Relaxed structures: Pnma Ni3B(001) on Fd-3m C(111)

2 cells of Ni3B(001) on 12 of C(111), with [100] along [10-1]; the film is strained by +0.0% and −2.1% in the plane and +1.4% along its normal. The learned potential PET-MAD placed the film on the substrate, for up to three pairs of terminations. DFT then relaxed up to 6 Å on each side of the interface, with the rest of the substrate held and the rest of the film rigid, and the same atoms of each slab alone.

The slab of Fd-3m C(111) alone (168 C and 12 H atoms), relaxed in r2SCAN+rVV10:
180
Lattice="-5.0329 0 0 0 -13.0759 0 0 0 28" pbc="T T F"
H -3.773 -12.35 7.021
H -1.257 -12.35 7.021
H -5.031 -10.171 7.021
H -2.515 -10.171 7.021
H -3.773 -7.991 7.021
H -1.257 -7.991 7.021
H -5.031 -5.812 7.021
H -2.515 -5.812 7.021
H -3.773 -3.632 7.021
H -1.257 -3.632 7.021
H -5.031 -1.453 7.021
H -2.515 -1.453 7.021
C -3.774 -12.35 8.122
C -1.258 -12.35 8.122
C -2.516 -10.171 8.122
C 0 -10.171 8.122
C -3.774 -7.991 8.122
C -1.258 -7.991 8.122
C -2.516 -5.812 8.122
C 0 -5.812 8.122
C -3.774 -3.633 8.122
C -1.258 -3.633 8.122
C -2.516 -1.453 8.122
C 0 -1.453 8.122
C -5.032 -11.624 8.606
C -2.516 -11.624 8.606
C -3.774 -9.444 8.606
C -1.258 -9.444 8.606
C -5.032 -7.265 8.606
C -2.516 -7.265 8.606
C -3.774 -5.086 8.606
C -1.258 -5.086 8.606
C -5.032 -2.906 8.606
C -2.516 -2.906 8.606
C -3.774 -0.727 8.606
C -1.258 -0.727 8.606
C -2.516 -11.623 10.148
C 0 -11.623 10.148
C -3.775 -9.444 10.148
C -1.258 -9.444 10.148
C -2.516 -7.265 10.148
C 0 -7.265 10.148
C -3.775 -5.085 10.148
C -1.258 -5.085 10.148
C -2.516 -2.906 10.148
C 0 -2.906 10.148
C -3.775 -0.727 10.148
C -1.258 -0.727 10.148
C -3.774 -10.897 10.66
C -1.258 -10.897 10.66
C -2.516 -8.718 10.66
C 0 -8.718 10.66
C -3.774 -6.538 10.66
C -1.258 -6.538 10.66
C -2.516 -4.359 10.66
C 0 -4.359 10.66
C -3.774 -2.18 10.66
C -1.258 -2.18 10.66
C -2.516 0 10.66
C 0 0 10.66
C -3.775 -10.897 12.198
C -1.258 -10.897 12.198
C -2.517 -8.717 12.198
C 0 -8.717 12.198
C -3.775 -6.538 12.198
C -1.258 -6.538 12.198
C -2.517 -4.359 12.198
C 0 -4.359 12.198
C -3.775 -2.179 12.198
C -1.258 -2.179 12.198
C -2.517 0 12.198
C 0 0 12.198
C -3.775 -12.349 12.711
C -1.258 -12.349 12.711
C -2.517 -10.17 12.711
C 0 -10.17 12.711
C -3.775 -7.991 12.711
C -1.258 -7.991 12.711
C -2.517 -5.812 12.711
C 0 -5.812 12.711
C -3.775 -3.632 12.711
C -1.258 -3.632 12.711
C -2.517 -1.453 12.711
C 0 -1.453 12.711
C -3.775 -12.349 14.252
C -1.258 -12.349 14.252
C -2.517 -10.17 14.252
C 0 -10.17 14.252
C -3.775 -7.991 14.252
C -1.258 -7.991 14.252
C -2.517 -5.812 14.252
C 0 -5.812 14.252
C -3.775 -3.632 14.252
C -1.258 -3.632 14.252
C -2.517 -1.453 14.252
C 0 -1.453 14.252
C -2.517 -11.623 14.766
C 0 -11.623 14.766
C -3.775 -9.444 14.766
C -1.258 -9.444 14.766
C -2.517 -7.264 14.766
C 0 -7.264 14.766
C -3.775 -5.085 14.766
C -1.258 -5.085 14.766
C -2.517 -2.906 14.766
C 0 -2.906 14.766
C -3.775 -0.726 14.766
C -1.258 -0.726 14.766
C -2.517 -11.623 16.307
C 0 -11.623 16.307
C -3.775 -9.444 16.307
C -1.258 -9.444 16.307
C -2.517 -7.264 16.307
C 0 -7.264 16.307
C -3.775 -5.085 16.307
C -1.258 -5.085 16.307
C -2.517 -2.906 16.307
C 0 -2.906 16.307
C -3.775 -0.726 16.307
C -1.258 -0.726 16.307
C -3.775 -10.897 16.821
C -1.258 -10.897 16.821
C -2.517 -8.717 16.821
C 0 -8.717 16.821
C -3.775 -6.538 16.821
C -1.258 -6.538 16.821
C -2.517 -4.359 16.821
C 0 -4.359 16.821
C -3.775 -2.179 16.821
C -1.258 -2.179 16.821
C -2.517 0 16.821
C 0 0 16.821
C -2.516 -13.072 18.377
C -3.776 -10.896 18.378
C -1.258 -10.895 18.377
C -2.515 -8.715 18.377
C -0.002 -8.716 18.378
C -3.777 -6.538 18.379
C -1.26 -6.538 18.378
C -2.518 -4.359 18.377
C 0 -4.36 18.377
C -3.773 -2.182 18.378
C -1.258 -2.182 18.377
C 0 -0.001 18.377
C -3.775 -12.349 18.86
C -1.257 -12.347 18.858
C -2.517 -10.168 18.857
C 0 -10.168 18.86
C -3.776 -7.991 18.86
C -1.259 -7.989 18.862
C -2.518 -5.812 18.859
C -0.003 -5.812 18.862
C -3.775 -3.635 18.861
C -1.259 -3.635 18.858
C -2.515 -1.451 18.859
C 0 -1.454 18.859
C -3.771 -12.338 20.549
C -5.028 -10.162 20.549
C -2.514 -10.16 20.547
C -3.771 -7.98 20.548
C -5.027 -5.804 20.55
C -3.769 -3.623 20.55
C -5.026 -1.446 20.548
C -2.513 -1.445 20.549
C -1.254 -12.342 20.551
C -1.254 -7.984 20.551
C -2.512 -5.803 20.55
C -1.253 -3.627 20.551
C -5.03 -11.613 20.818
C -2.511 -11.612 20.816
C -3.771 -9.432 20.816
C -1.254 -9.436 20.816
C -5.03 -7.255 20.816
C -2.512 -7.255 20.815
C -3.77 -5.075 20.817
C -1.253 -5.079 20.818
C -5.028 -2.897 20.817
C -2.51 -2.897 20.817
C -3.77 -0.715 20.816
C -1.253 -0.72 20.816

The strained slab of Pnma Ni3B(001) alone (24 B and 72 Ni atoms), relaxed in r2SCAN+rVV10:
96
Lattice="-5.0329 0 0 0 -13.0759 0 0 0 25.6" pbc="T T F"
B -3.404 -7.167 6.655
B -3.404 -0.629 6.655
Ni -1.59 -7.168 7.002
Ni -1.59 -0.63 7.002
B -4.611 -10.437 7.124
B -4.611 -3.899 7.124
Ni -3.271 -11.782 7.209
Ni -3.272 -9.091 7.209
Ni -3.271 -5.244 7.209
Ni -3.272 -2.553 7.209
Ni -0.773 -11.682 7.921
Ni -0.773 -9.19 7.92
Ni -0.773 -5.144 7.921
Ni -0.773 -2.652 7.92
Ni -4.317 -7.167 8.288
Ni -4.317 -0.629 8.288
B -2.228 -10.436 8.434
B -2.228 -3.898 8.434
B -1.129 -7.167 8.932
B -1.129 -0.629 8.932
Ni -4.058 -10.436 9.22
Ni -4.058 -3.898 9.22
Ni -2.558 -12.449 9.453
Ni -2.558 -8.423 9.453
Ni -2.558 -5.911 9.453
Ni -2.558 -1.885 9.453
Ni -0.101 -12.45 10.206
Ni -0.101 -8.423 10.205
Ni -0.101 -5.912 10.206
Ni -0.101 -1.885 10.205
Ni -1.585 -10.436 10.354
Ni -1.585 -3.898 10.354
B -3.637 -7.168 10.641
B -3.637 -0.63 10.641
B -4.802 -10.437 11.123
B -4.802 -3.899 11.123
Ni -1.828 -7.167 11.499
Ni -1.828 -0.629 11.499
Ni -3.313 -11.669 11.615
Ni -3.313 -9.203 11.615
Ni -3.313 -5.131 11.615
Ni -3.313 -2.665 11.615
Ni -0.772 -11.668 12.415
Ni -0.771 -9.204 12.414
Ni -0.772 -5.13 12.415
Ni -0.771 -2.666 12.414
Ni -4.353 -7.167 12.522
Ni -4.353 -0.629 12.522
B -2.275 -10.436 12.845
B -2.275 -3.898 12.845
B -1.111 -7.168 13.361
B -1.111 -0.63 13.361
Ni -4.065 -10.437 13.686
Ni -4.065 -3.899 13.686
Ni -2.614 -12.474 13.793
Ni -2.614 -8.4 13.793
Ni -2.614 -5.936 13.793
Ni -2.614 -1.862 13.793
Ni -0.095 -12.47 14.602
Ni -0.094 -8.403 14.603
Ni -0.095 -5.932 14.602
Ni -0.094 -1.865 14.603
Ni -1.566 -10.436 14.711
Ni -1.566 -3.898 14.711
B -3.621 -7.167 15.029
B -3.621 -0.629 15.029
B -4.803 -10.437 15.537
B -4.803 -3.899 15.537
Ni -1.827 -7.167 15.873
Ni -1.827 -0.629 15.873
Ni -3.296 -11.672 15.991
Ni -3.295 -9.2 15.993
Ni -3.296 -5.134 15.991
Ni -3.295 -2.663 15.993
Ni -0.79 -11.674 16.781
Ni -0.789 -9.199 16.779
Ni -0.79 -5.136 16.781
Ni -0.789 -2.661 16.779
Ni -4.339 -7.167 16.87
Ni -4.339 -0.629 16.87
B -2.312 -10.438 17.25
B -2.312 -3.9 17.25
B -1.128 -7.164 17.769
B -1.128 -0.626 17.769
Ni -4.077 -10.433 18.074
Ni -4.077 -3.895 18.074
Ni -2.643 -12.459 18.216
Ni -2.641 -8.408 18.215
Ni -2.643 -5.921 18.216
Ni -2.641 -1.87 18.215
Ni -0.022 -12.499 18.877
Ni -1.349 -10.434 18.897
Ni -0.025 -8.369 18.876
Ni -0.022 -5.961 18.877
Ni -1.349 -3.896 18.897
Ni -0.025 -1.831 18.876

The interface (24 B, 168 C, 12 H and 72 Ni atoms), relaxed in r2SCAN+rVV10:
276
Lattice="-5.0329 0 0 0 -13.0759 0 0 0 40.96" pbc="T T F"
H -3.773 -12.35 6.659
H -1.257 -12.35 6.659
H -5.031 -10.171 6.659
H -2.515 -10.171 6.659
H -3.773 -7.991 6.659
H -1.257 -7.991 6.659
H -5.031 -5.812 6.659
H -2.515 -5.812 6.659
H -3.773 -3.632 6.659
H -1.257 -3.632 6.659
H -5.031 -1.453 6.659
H -2.515 -1.453 6.659
C -3.774 -12.35 7.759
C -1.258 -12.35 7.759
C -2.516 -10.171 7.759
C 0 -10.171 7.759
C -3.774 -7.991 7.759
C -1.258 -7.991 7.759
C -2.516 -5.812 7.759
C 0 -5.812 7.759
C -3.774 -3.633 7.759
C -1.258 -3.633 7.759
C -2.516 -1.453 7.759
C 0 -1.453 7.759
C -5.032 -11.624 8.243
C -2.516 -11.624 8.243
C -3.774 -9.444 8.243
C -1.258 -9.444 8.243
C -5.032 -7.265 8.243
C -2.516 -7.265 8.243
C -3.774 -5.086 8.243
C -1.258 -5.086 8.243
C -5.032 -2.906 8.243
C -2.516 -2.906 8.243
C -3.774 -0.727 8.243
C -1.258 -0.727 8.243
C -2.516 -11.623 9.785
C 0 -11.623 9.785
C -3.775 -9.444 9.785
C -1.258 -9.444 9.785
C -2.516 -7.265 9.785
C 0 -7.265 9.785
C -3.775 -5.085 9.785
C -1.258 -5.085 9.785
C -2.516 -2.906 9.785
C 0 -2.906 9.785
C -3.775 -0.727 9.785
C -1.258 -0.727 9.785
C -3.774 -10.897 10.297
C -1.258 -10.897 10.297
C -2.516 -8.718 10.297
C 0 -8.718 10.297
C -3.774 -6.538 10.297
C -1.258 -6.538 10.297
C -2.516 -4.359 10.297
C 0 -4.359 10.297
C -3.774 -2.18 10.297
C -1.258 -2.18 10.297
C -2.516 0 10.297
C 0 0 10.297
C -3.775 -10.897 11.835
C -1.258 -10.897 11.835
C -2.517 -8.717 11.835
C 0 -8.717 11.835
C -3.775 -6.538 11.835
C -1.258 -6.538 11.835
C -2.517 -4.359 11.835
C 0 -4.359 11.835
C -3.775 -2.179 11.835
C -1.258 -2.179 11.835
C -2.517 0 11.835
C 0 0 11.835
C -3.775 -12.349 12.348
C -1.258 -12.349 12.348
C -2.517 -10.17 12.348
C 0 -10.17 12.348
C -3.775 -7.991 12.348
C -1.258 -7.991 12.348
C -2.517 -5.812 12.348
C 0 -5.812 12.348
C -3.775 -3.632 12.348
C -1.258 -3.632 12.348
C -2.517 -1.453 12.348
C 0 -1.453 12.348
C -3.775 -12.349 13.889
C -1.258 -12.349 13.889
C -2.517 -10.17 13.889
C 0 -10.17 13.889
C -3.775 -7.991 13.889
C -1.258 -7.991 13.889
C -2.517 -5.812 13.889
C 0 -5.812 13.889
C -3.775 -3.632 13.889
C -1.258 -3.632 13.889
C -2.517 -1.453 13.889
C 0 -1.453 13.889
C -2.517 -11.623 14.403
C 0 -11.623 14.403
C -3.775 -9.444 14.403
C -1.258 -9.444 14.403
C -2.517 -7.264 14.403
C 0 -7.264 14.403
C -3.775 -5.085 14.403
C -1.258 -5.085 14.403
C -2.517 -2.906 14.403
C 0 -2.906 14.403
C -3.775 -0.726 14.403
C -1.258 -0.726 14.403
C -2.517 -11.623 15.944
C 0 -11.623 15.944
C -3.775 -9.444 15.944
C -1.258 -9.444 15.944
C -2.517 -7.264 15.944
C 0 -7.264 15.944
C -3.775 -5.085 15.944
C -1.258 -5.085 15.944
C -2.517 -2.906 15.944
C 0 -2.906 15.944
C -3.775 -0.726 15.944
C -1.258 -0.726 15.944
C -3.775 -10.897 16.458
C -1.258 -10.897 16.458
C -2.517 -8.717 16.458
C 0 -8.717 16.458
C -3.775 -6.538 16.458
C -1.258 -6.538 16.458
C -2.517 -4.359 16.458
C 0 -4.359 16.458
C -3.775 -2.179 16.458
C -1.258 -2.179 16.458
C -2.517 0 16.458
C 0 0 16.458
C -2.514 -13.072 17.993
C -3.77 -10.898 18.003
C -1.253 -10.898 18.001
C -2.519 -8.717 17.998
C -0.001 -8.719 17.993
C -3.78 -6.539 18.015
C -1.265 -6.532 18.005
C -2.521 -4.364 18.014
C -0.005 -4.359 18.009
C -3.773 -2.181 18.003
C -1.256 -2.181 18.003
C -5.027 -0.001 18.006
C -3.767 -12.348 18.512
C -1.254 -12.349 18.503
C -5.025 -10.169 18.505
C -2.514 -10.171 18.506
C -3.785 -7.997 18.513
C -1.257 -7.991 18.485
C -2.525 -5.814 18.532
C -0.007 -5.808 18.515
C -3.78 -3.634 18.521
C -1.264 -3.638 18.513
C -5.025 -1.453 18.511
C -2.514 -1.444 18.488
C -1.255 -8.005 20.013
C -2.51 -1.428 20.02
C -3.759 -12.347 20.104
C -1.246 -12.345 20.069
C -5.02 -10.177 20.094
C -2.506 -10.173 20.076
C -3.788 -8.004 20.087
C -2.528 -5.823 20.135
C -0.02 -5.808 20.102
C -3.78 -3.622 20.12
C -1.272 -3.63 20.075
C -5.024 -1.45 20.099
C -5.021 -11.627 20.548
C -1.246 -9.445 20.526
C -2.518 -7.306 20.543
C -0.026 -7.272 20.538
C -2.514 -2.863 20.543
C -1.25 -0.715 20.53
C -2.495 -11.618 20.573
C -3.762 -9.452 20.569
C -3.788 -5.087 20.575
C -1.285 -5.077 20.615
C -0.02 -2.907 20.555
C -3.753 -0.724 20.564
B -2.287 -7.733 22.043
B -2.322 -2.37 22.034
Ni -4.359 -5.103 22.449
Ni -4.955 -11.62 22.464
Ni -2.301 -11.621 22.543
Ni -1.141 -9.477 22.468
Ni -0.427 -7.181 22.464
Ni -0.478 -3.016 22.462
Ni -1.143 -0.689 22.473
Ni -3.55 -9.463 22.585
Ni -3.557 -0.711 22.59
Ni -1.757 -5.12 22.708
Ni -3.253 -7.116 23.49
Ni -3.259 -3.076 23.469
B -4.779 -8.452 23.776
B -4.784 -1.753 23.761
B -3.666 -11.632 24.014
B -3.449 -5.092 24.159
Ni -0.064 -12.899 24.551
Ni -0.066 -10.372 24.556
Ni -1.532 -8.307 24.584
Ni -0.097 -3.911 24.644
Ni -1.536 -1.889 24.575
Ni -0.091 -6.28 24.653
Ni -2.57 -12.86 25.136
Ni -2.573 -10.409 25.144
Ni -2.557 -6.284 25.508
Ni -2.559 -3.901 25.503
Ni -4.052 -8.371 25.595
Ni -4.058 -1.821 25.589
B -1.116 -11.637 25.854
B -1.046 -5.093 25.943
B -2.255 -8.377 26.421
B -2.26 -1.814 26.414
Ni -4.284 -11.635 26.622
Ni -4.308 -5.092 26.74
Ni -0.793 -9.642 26.794
Ni -0.747 -7.141 26.835
Ni -0.748 -3.048 26.834
Ni -0.795 -0.552 26.79
Ni -3.273 -9.596 27.629
Ni -3.273 -7.131 27.628
Ni -3.273 -3.058 27.629
Ni -3.273 -0.594 27.628
Ni -1.822 -11.633 27.735
Ni -1.822 -5.095 27.735
B -4.777 -8.364 28.059
B -4.777 -1.826 28.059
B -3.613 -11.633 28.575
B -3.613 -5.096 28.575
Ni -1.534 -8.364 28.9
Ni -1.534 -1.826 28.9
Ni -0.083 -12.865 29.007
Ni -0.083 -10.401 29.007
Ni -0.083 -6.327 29.007
Ni -0.083 -3.863 29.007
Ni -2.583 -12.869 29.813
Ni -2.583 -10.397 29.812
Ni -2.583 -6.331 29.813
Ni -2.583 -3.859 29.812
Ni -4.06 -8.363 29.915
Ni -4.06 -1.825 29.915
B -1.085 -11.633 30.269
B -1.085 -5.095 30.269
B -2.261 -8.364 30.757
B -2.261 -1.826 30.757
Ni -4.312 -11.633 31.059
Ni -4.312 -5.095 31.059
Ni -0.756 -9.603 31.212
Ni -0.756 -7.123 31.215
Ni -0.756 -3.065 31.212
Ni -0.756 -0.586 31.215
Ni -3.309 -9.605 31.98
Ni -3.309 -7.122 31.979
Ni -3.309 -3.067 31.98
Ni -3.309 -0.584 31.979
Ni -1.79 -11.632 32.131
Ni -1.79 -5.094 32.131
B -4.818 -8.364 32.48
B -4.818 -1.826 32.48
B -3.635 -11.633 32.93
B -3.635 -5.095 32.93
Ni -1.581 -8.364 33.249
Ni -1.581 -1.826 33.249
Ni -0.059 -12.895 33.504
Ni -0.059 -10.371 33.503
Ni -0.059 -6.357 33.504
Ni -0.059 -3.833 33.503
Ni -2.612 -12.876 34.128
Ni -2.611 -10.389 34.128
Ni -3.883 -8.363 34.143
Ni -2.612 -6.338 34.128
Ni -2.611 -3.851 34.128
Ni -3.883 -1.826 34.143
B -1.209 -11.633 34.32
B -1.209 -5.095 34.32

The strained slab of Pnma Ni3B(001) alone (24 B and 72 Ni atoms), relaxed in r2SCAN+rVV10:
96
Lattice="-5.0329 0 0 0 -13.0759 0 0 0 25.6" pbc="T T F"
B -2.167 -8.351 6.797
B -2.167 -1.813 6.797
Ni -4.511 -11.621 6.971
Ni -0.777 -9.607 6.983
Ni -0.776 -7.097 6.983
Ni -4.511 -5.083 6.971
Ni -0.776 -3.069 6.983
Ni -0.776 -0.559 6.983
Ni -3.307 -9.609 7.63
Ni -3.307 -7.095 7.631
Ni -3.307 -3.07 7.631
Ni -3.307 -0.557 7.631
Ni -1.791 -11.62 7.867
Ni -1.791 -5.083 7.866
B -4.783 -8.352 8.152
B -4.783 -1.814 8.152
B -3.586 -11.62 8.631
B -3.586 -5.082 8.632
Ni -1.578 -8.351 8.998
Ni -1.578 -1.813 8.998
Ni -0.07 -12.852 9.133
Ni -0.07 -10.388 9.133
Ni -0.071 -6.315 9.133
Ni -0.071 -3.85 9.133
Ni -2.619 -12.858 9.905
Ni -2.619 -10.382 9.906
Ni -2.619 -6.32 9.905
Ni -2.619 -3.845 9.906
Ni -4.097 -8.351 10.037
Ni -4.097 -1.813 10.037
B -1.118 -11.62 10.356
B -1.118 -5.082 10.356
B -2.296 -8.351 10.855
B -2.296 -1.814 10.855
Ni -4.345 -11.62 11.201
Ni -4.345 -5.082 11.201
Ni -0.792 -9.585 11.303
Ni -0.792 -7.118 11.303
Ni -0.792 -3.047 11.303
Ni -0.792 -0.58 11.303
Ni -3.296 -9.583 12.113
Ni -3.296 -7.119 12.111
Ni -3.296 -3.045 12.113
Ni -3.296 -0.581 12.111
Ni -1.845 -11.62 12.219
Ni -1.845 -5.082 12.219
B -4.8 -8.351 12.543
B -4.8 -1.813 12.543
B -3.636 -11.621 13.058
B -3.636 -5.083 13.058
Ni -1.557 -8.351 13.384
Ni -1.557 -1.814 13.384
Ni -0.106 -12.853 13.491
Ni -0.106 -10.389 13.491
Ni -0.106 -6.315 13.491
Ni -0.106 -3.851 13.491
Ni -2.606 -12.857 14.297
Ni -2.606 -10.385 14.296
Ni -2.606 -6.319 14.297
Ni -2.606 -3.847 14.296
Ni -4.083 -8.351 14.398
Ni -4.083 -1.813 14.398
B -1.108 -11.621 14.753
B -1.108 -5.083 14.753
B -2.284 -8.351 15.241
B -2.284 -1.813 15.241
Ni -4.335 -11.62 15.543
Ni -4.335 -5.082 15.543
Ni -0.779 -9.59 15.696
Ni -0.779 -7.111 15.698
Ni -0.779 -3.052 15.696
Ni -0.779 -0.573 15.698
Ni -3.332 -9.593 16.464
Ni -3.332 -7.109 16.463
Ni -3.332 -3.055 16.464
Ni -3.332 -0.571 16.463
Ni -1.813 -11.619 16.615
Ni -1.813 -5.081 16.615
B -4.841 -8.352 16.963
B -4.841 -1.814 16.963
B -3.658 -11.62 17.413
B -3.658 -5.082 17.413
Ni -1.604 -8.351 17.733
Ni -1.604 -1.813 17.733
Ni -0.081 -12.882 17.988
Ni -0.082 -10.358 17.987
Ni -0.081 -6.344 17.988
Ni -0.082 -3.82 17.987
Ni -2.635 -12.864 18.612
Ni -2.634 -10.376 18.612
Ni -3.906 -8.351 18.627
Ni -2.635 -6.326 18.612
Ni -2.634 -3.838 18.612
Ni -3.906 -1.813 18.627
B -1.232 -11.62 18.804
B -1.232 -5.082 18.804

The strained slab of Pnma Ni3B(001) alone (24 B and 72 Ni atoms), relaxed in r2SCAN+rVV10:
96
Lattice="-5.0329 0 0 0 -13.0759 0 0 0 25.6" pbc="T T F"
Ni -1.329 -12.796 6.747
Ni -1.33 -10.382 6.747
Ni -1.33 -6.259 6.747
Ni -1.33 -3.844 6.747
Ni -2.735 -8.32 6.919
Ni -2.735 -1.782 6.919
B -4.859 -11.589 7.149
B -4.859 -5.051 7.149
B -0.902 -8.32 7.417
B -0.901 -1.782 7.418
Ni -3.063 -11.589 7.899
Ni -3.063 -5.052 7.9
Ni -4.503 -9.582 7.965
Ni -4.503 -7.059 7.965
Ni -4.502 -3.044 7.964
Ni -4.502 -0.521 7.965
Ni -1.973 -9.558 8.845
Ni -1.973 -7.083 8.845
Ni -1.974 -3.02 8.845
Ni -1.974 -0.545 8.845
Ni -0.511 -11.589 8.996
Ni -0.512 -5.051 8.996
B -3.482 -8.32 9.21
B -3.482 -1.783 9.21
B -2.322 -11.589 9.793
B -2.323 -5.051 9.794
Ni -0.235 -8.32 10.082
Ni -0.235 -1.782 10.081
Ni -3.811 -12.829 10.211
Ni -3.811 -10.349 10.21
Ni -3.811 -6.291 10.211
Ni -3.811 -3.811 10.21
Ni -1.299 -12.83 11.026
Ni -1.299 -10.348 11.027
Ni -1.299 -6.292 11.026
Ni -1.299 -3.81 11.027
Ni -2.768 -8.32 11.109
Ni -2.768 -1.782 11.11
B -4.834 -11.589 11.443
B -4.834 -5.051 11.443
B -0.962 -8.32 11.962
B -0.962 -1.782 11.962
Ni -3.04 -11.589 12.287
Ni -3.04 -5.051 12.287
Ni -4.492 -9.552 12.392
Ni -4.492 -7.088 12.393
Ni -4.492 -3.014 12.392
Ni -4.492 -0.549 12.393
Ni -1.976 -9.552 13.21
Ni -1.976 -7.088 13.209
Ni -1.976 -3.014 13.21
Ni -1.976 -0.55 13.209
Ni -0.524 -11.589 13.316
Ni -0.524 -5.051 13.316
B -3.479 -8.32 13.64
B -3.479 -1.782 13.64
B -2.317 -11.59 14.158
B -2.317 -5.052 14.158
Ni -0.241 -8.321 14.492
Ni -0.241 -1.783 14.492
Ni -3.822 -12.83 14.57
Ni -3.821 -10.35 14.57
Ni -3.822 -6.292 14.57
Ni -3.821 -3.812 14.57
Ni -1.299 -12.832 15.394
Ni -1.299 -10.348 15.395
Ni -1.299 -6.294 15.394
Ni -1.299 -3.81 15.395
Ni -2.748 -8.32 15.505
Ni -2.748 -1.782 15.505
B -4.841 -11.59 15.808
B -4.841 -5.052 15.808
B -0.966 -8.322 16.381
B -0.966 -1.784 16.381
Ni -3.029 -11.59 16.588
Ni -3.029 -5.052 16.588
Ni -4.483 -9.557 16.748
Ni -4.484 -7.084 16.749
Ni -4.483 -3.019 16.748
Ni -4.484 -0.546 16.749
Ni -1.981 -9.578 17.64
Ni -1.981 -7.064 17.637
Ni -1.981 -3.04 17.64
Ni -1.981 -0.526 17.637
Ni -0.561 -11.589 17.699
Ni -0.561 -5.051 17.699
B -3.43 -8.322 18.163
B -3.43 -1.784 18.163
B -2.364 -11.588 18.443
B -2.364 -5.05 18.443
Ni -0.214 -8.32 18.68
Ni -0.214 -1.782 18.68
Ni -3.859 -12.803 18.844
Ni -3.862 -10.376 18.846
Ni -3.859 -6.265 18.844
Ni -3.862 -3.838 18.846
